Relaxed structures: KTlS3

Shear strain was applied to KTlS3 between [001] and [010]. The strain is the decrease of the right angle between them, in hundredths of a radian. Indices refer to the conventional cell of the ordered crystal (Cmc21). Only the atoms relaxed in the strained cells.

KTlS3 (Cmc21), relaxed in r2SCAN+D4+SOC (our DFT code):
{"group": "Cmc2_1", "cell": {"a": 7.178, "b": 10.135, "c": 7.236}, "sites": [["K", "4a", 0, 0.0965, 0.9977], ["S", "4a", 0, 0.2096, 0.4408], ["S", "8b", 0.2285, 0.1669, 0.6093], ["Tl", "4a", 0, 0.4238, 0.802]]}

KTlS3 (Cmc21), relaxed in LDA (SIESTA):
{"group": "Cmc2_1", "cell": {"a": 6.968, "b": 9.895, "c": 6.967}, "sites": [["K", "4a", 0, 0.0916, 0.9954], ["S", "4a", 0, 0.2151, 0.4334], ["S", "8b", 0.236, 0.1715, 0.616], ["Tl", "4a", 0, 0.4273, 0.7984]]}

KTlS3 (Cmc21), +1.12% shear strain between [001] and [010], relaxed in r2SCAN (our DFT code):
{"group": "Cm", "cell": {"a": 10.203, "b": 7.238, "c": 7.32, "beta": 90.64}, "sites": [["K", "2a", 0.0977, 0, 0.0006], ["K", "2a", 0.4025, 0.5, 0.5007], ["S", "2a", 0.2083, 0, 0.556], ["S", "2a", 0.2922, 0.5, 0.056], ["S", "4b", 0.1659, 0.2276, 0.3897], ["S", "4b", 0.3336, 0.2724, 0.8905], ["Tl", "2a", 0.0789, 0.5, 0.7032], ["Tl", "2a", 0.4214, 0, 0.2049]]}

KTlS3 (Cmc21), +1.12% shear strain between [001] and [010], relaxed in PBEsol (our DFT code):
{"group": "Cm", "cell": {"a": 10.097, "b": 7.053, "c": 7.139, "beta": 90.64}, "sites": [["K", "2a", 0.0928, 0, 0.0031], ["K", "2a", 0.4074, 0.5, 0.5034], ["S", "2a", 0.2129, 0, 0.5612], ["S", "2a", 0.2875, 0.5, 0.061], ["S", "4b", 0.17, 0.2324, 0.3873], ["S", "4b", 0.3296, 0.2676, 0.888], ["Tl", "2a", 0.0787, 0.5, 0.7001], ["Tl", "2a", 0.4215, 0, 0.2022]]}

KTlS3 (Cmc21), +1.12% shear strain between [001] and [010], relaxed in r2SCAN+D4+SOC (our DFT code):
{"group": "Cm", "cell": {"a": 10.136, "b": 7.178, "c": 7.236, "beta": 90.64}, "sites": [["K", "2a", 0.0966, 0, 0.0021], ["K", "2a", 0.4036, 0.5, 0.5025], ["S", "2a", 0.2098, 0, 0.5593], ["S", "2a", 0.2907, 0.5, 0.0592], ["S", "4b", 0.1666, 0.2285, 0.3904], ["S", "4b", 0.3329, 0.2715, 0.8911], ["Tl", "2a", 0.0763, 0.5, 0.697], ["Tl", "2a", 0.4239, 0, 0.1989]]}

KTlS3 (Cmc21), +1.12% shear strain between [001] and [010], relaxed in LDA (SIESTA):
{"group": "Cm", "cell": {"a": 9.894, "b": 6.968, "c": 6.968, "beta": 90.64}, "sites": [["K", "2a", 0.0918, 0, 0.0043], ["K", "2a", 0.4085, 0.5, 0.505], ["S", "2a", 0.2154, 0, 0.5668], ["S", "2a", 0.2851, 0.5, 0.0663], ["S", "4b", 0.1714, 0.236, 0.3837], ["S", "4b", 0.3284, 0.2639, 0.8844], ["Tl", "2a", 0.0726, 0.5, 0.7006], ["Tl", "2a", 0.4271, 0, 0.2028]]}

KTlS3 (Cmc21), +2.25% shear strain between [001] and [010], relaxed in r2SCAN (our DFT code):
{"group": "Cm", "cell": {"a": 10.204, "b": 7.238, "c": 7.32, "beta": 91.29}, "sites": [["K", "2a", 0.0978, 0, 0.0006], ["K", "2a", 0.4026, 0.5, 0.5008], ["S", "2a", 0.2085, 0, 0.556], ["S", "2a", 0.2925, 0.5, 0.056], ["S", "4b", 0.1656, 0.2276, 0.3893], ["S", "4b", 0.3334, 0.2724, 0.8908], ["Tl", "2a", 0.079, 0.5, 0.7023], ["Tl", "2a", 0.4215, 0, 0.2059]]}

KTlS3 (Cmc21), +2.25% shear strain between [001] and [010], relaxed in PBEsol (our DFT code):
{"group": "Cm", "cell": {"a": 10.097, "b": 7.053, "c": 7.139, "beta": 91.29}, "sites": [["K", "2a", 0.0929, 0, 0.0029], ["K", "2a", 0.4075, 0.5, 0.5036], ["S", "2a", 0.2131, 0, 0.5614], ["S", "2a", 0.2878, 0.5, 0.0608], ["S", "4b", 0.1698, 0.2324, 0.387], ["S", "4b", 0.3294, 0.2675, 0.8884], ["Tl", "2a", 0.0788, 0.5, 0.699], ["Tl", "2a", 0.4215, 0, 0.2034]]}

KTlS3 (Cmc21), +2.25% shear strain between [001] and [010], relaxed in r2SCAN+D4+SOC (our DFT code):
{"group": "Cm", "cell": {"a": 10.137, "b": 7.178, "c": 7.237, "beta": 91.29}, "sites": [["K", "2a", 0.0967, 0, 0.0019], ["K", "2a", 0.4038, 0.5, 0.5026], ["S", "2a", 0.2101, 0, 0.5593], ["S", "2a", 0.291, 0.5, 0.0592], ["S", "4b", 0.1664, 0.2285, 0.39], ["S", "4b", 0.3326, 0.2715, 0.8914], ["Tl", "2a", 0.0764, 0.5, 0.6961], ["Tl", "2a", 0.4239, 0, 0.1999]]}

KTlS3 (Cmc21), +2.25% shear strain between [001] and [010], relaxed in LDA (SIESTA):
{"group": "Cm", "cell": {"a": 9.895, "b": 6.968, "c": 6.968, "beta": 91.29}, "sites": [["K", "2a", 0.092, 0, 0.0039], ["K", "2a", 0.4087, 0.5, 0.5053], ["S", "2a", 0.2155, 0, 0.567], ["S", "2a", 0.2855, 0.5, 0.0661], ["S", "4b", 0.1713, 0.2359, 0.3834], ["S", "4b", 0.3283, 0.2639, 0.8846], ["Tl", "2a", 0.0724, 0.5, 0.6995], ["Tl", "2a", 0.4269, 0, 0.2039]]}

KTlS3 (Cmc21), +3.38% shear strain between [001] and [010], relaxed in r2SCAN (our DFT code):
{"group": "Cm", "cell": {"a": 10.205, "b": 7.238, "c": 7.321, "beta": 91.94}, "sites": [["K", "2a", 0.0978, 0, 0.0006], ["K", "2a", 0.4027, 0.5, 0.5009], ["S", "2a", 0.2087, 0, 0.556], ["S", "2a", 0.2928, 0.5, 0.056], ["S", "4b", 0.1655, 0.2276, 0.3888], ["S", "4b", 0.3331, 0.2724, 0.8911], ["Tl", "2a", 0.0792, 0.5, 0.7015], ["Tl", "2a", 0.4215, 0, 0.207]]}

KTlS3 (Cmc21), +3.38% shear strain between [001] and [010], relaxed in PBEsol (our DFT code):
{"group": "Cm", "cell": {"a": 10.098, "b": 7.053, "c": 7.14, "beta": 91.94}, "sites": [["K", "2a", 0.093, 0, 0.0027], ["K", "2a", 0.4077, 0.5, 0.5037], ["S", "2a", 0.2133, 0, 0.5616], ["S", "2a", 0.288, 0.5, 0.0607], ["S", "4b", 0.1696, 0.2323, 0.3866], ["S", "4b", 0.3292, 0.2675, 0.8887], ["Tl", "2a", 0.0789, 0.5, 0.6979], ["Tl", "2a", 0.4215, 0, 0.2045]]}

KTlS3 (Cmc21), +3.38% shear strain between [001] and [010], relaxed in r2SCAN+D4+SOC (our DFT code):
{"group": "Cm", "cell": {"a": 10.138, "b": 7.178, "c": 7.237, "beta": 91.94}, "sites": [["K", "2a", 0.0968, 0, 0.0017], ["K", "2a", 0.4039, 0.5, 0.5028], ["S", "2a", 0.2103, 0, 0.5593], ["S", "2a", 0.2912, 0.5, 0.0592], ["S", "4b", 0.1662, 0.2286, 0.3896], ["S", "4b", 0.3323, 0.2715, 0.8917], ["Tl", "2a", 0.0766, 0.5, 0.6951], ["Tl", "2a", 0.424, 0, 0.2009]]}

KTlS3 (Cmc21), +3.38% shear strain between [001] and [010], relaxed in LDA (SIESTA):
{"group": "Cm", "cell": {"a": 9.895, "b": 6.968, "c": 6.969, "beta": 91.94}, "sites": [["K", "2a", 0.0921, 0, 0.0036], ["K", "2a", 0.4089, 0.5, 0.5056], ["S", "2a", 0.2158, 0, 0.5673], ["S", "2a", 0.2858, 0.5, 0.0658], ["S", "4b", 0.1712, 0.2358, 0.3831], ["S", "4b", 0.3281, 0.2638, 0.8849], ["Tl", "2a", 0.0723, 0.5, 0.6984], ["Tl", "2a", 0.4266, 0, 0.205]]}
